Relaxed surfaces of Sc2GeCr2O11 (R-3)

Miller indices refer to the conventional cell with roughly a = 5.3 Å, c = 60.6 Å. A slab's termination, or an adsorbate's site, needn't be the most stable one. Unless it was free, the lattice is the bulk crystal's, which may come from another functional.

A (0001) slab (4 Cr, 2 Ge, 22 O and 4 Sc atoms), relaxed in r2SCAN+rVV10:
32
Lattice="5.2449 0 0 -2.6225 4.5422 0 0 0 35.3827" pbc="T T F"
O 0 0 7.457
Cr 0 0 9.013
O 3.685 0.147 9.584
O 0.907 1.278 9.584
O 3.275 3.118 9.584
Sc 2.622 1.514 10.571
O -0.988 1.874 12.019
O 1.493 2.749 12.019
O -0.505 4.461 12.019
Cr 0 3.028 12.552
O 0 3.028 14.283
Ge 0 3.028 16.005
O 0.837 1.578 16.579
O -1.675 3.028 16.579
O 0.838 4.479 16.579
Sc 0 0 17.692
Sc 2.622 1.514 17.691
O -0.838 1.578 18.804
O 1.675 3.028 18.804
O -0.837 4.479 18.804
Ge 0 3.028 19.378
O 0 3.028 21.1
Cr 0 3.028 22.831
O 0.505 1.595 23.363
O -1.493 3.307 23.363
O 0.988 4.182 23.363
Sc 0 0 24.811
O 1.716 0.236 25.799
O 4.182 1.368 25.799
O 1.969 2.938 25.799
Cr 2.622 1.514 26.369
O 2.622 1.514 27.926

A (0001) slab (8 Cr, 4 Ge, 44 O and 8 Sc atoms), relaxed in r2SCAN+rVV10 with the first 34 atoms held:
64
Lattice="5.2449 0 0 -2.6225 4.5422 0 0 0 56.015" pbc="T T F"
Sc 0 0 17.692
Sc 2.622 1.514 17.691
O -0.838 1.578 18.804
O 1.675 3.028 18.804
O -0.837 4.479 18.804
Ge 0 3.028 19.377
O 0 3.028 21.099
Cr 0 3.028 22.829
O 0.51 1.596 23.36
O -1.495 3.303 23.36
O 0.985 4.185 23.36
Sc 0 0 24.804
O 1.709 0.247 25.795
O 4.177 1.357 25.795
O 1.982 2.939 25.795
Cr 2.622 1.514 26.37
O 2.622 1.514 27.933
O 0 3.028 28.082
Cr 0 3.028 29.645
O 0.641 1.603 30.22
O -1.554 3.186 30.22
O 0.913 4.295 30.22
Sc 0 0 31.211
O 1.637 0.357 32.655
O 4.117 1.24 32.655
O 2.113 2.946 32.655
Cr 2.622 1.514 33.186
O 2.622 1.514 34.916
Ge 2.622 1.514 36.638
O 3.46 0.063 37.211
O 0.947 1.514 37.211
O 3.46 2.965 37.211
Sc 0 0 38.323
Sc 0 3.028 38.324
O 0 0 7.457
Cr 0 0 9.013
O 3.685 0.147 9.584
O 0.907 1.278 9.584
O 3.275 3.118 9.584
Sc 2.622 1.514 10.571
O -0.988 1.874 12.019
O 1.493 2.749 12.019
O -0.505 4.461 12.019
Cr 0 3.028 12.552
O 0 3.028 14.283
Ge 0 3.028 16.005
O 0.837 1.578 16.579
O -1.675 3.028 16.579
O 0.838 4.479 16.579
O 1.785 0.064 39.436
O 4.297 1.514 39.436
O 1.785 2.965 39.436
Ge 2.622 1.514 40.01
O 2.622 1.514 41.732
Cr 2.622 1.514 43.463
O 3.128 0.081 43.996
O 1.129 1.793 43.996
O 3.611 2.668 43.996
Sc 0 3.028 45.444
O -0.653 1.424 46.431
O 1.716 3.265 46.431
O -1.063 4.396 46.431
Cr 0 0 47.002
O 0 0 48.558
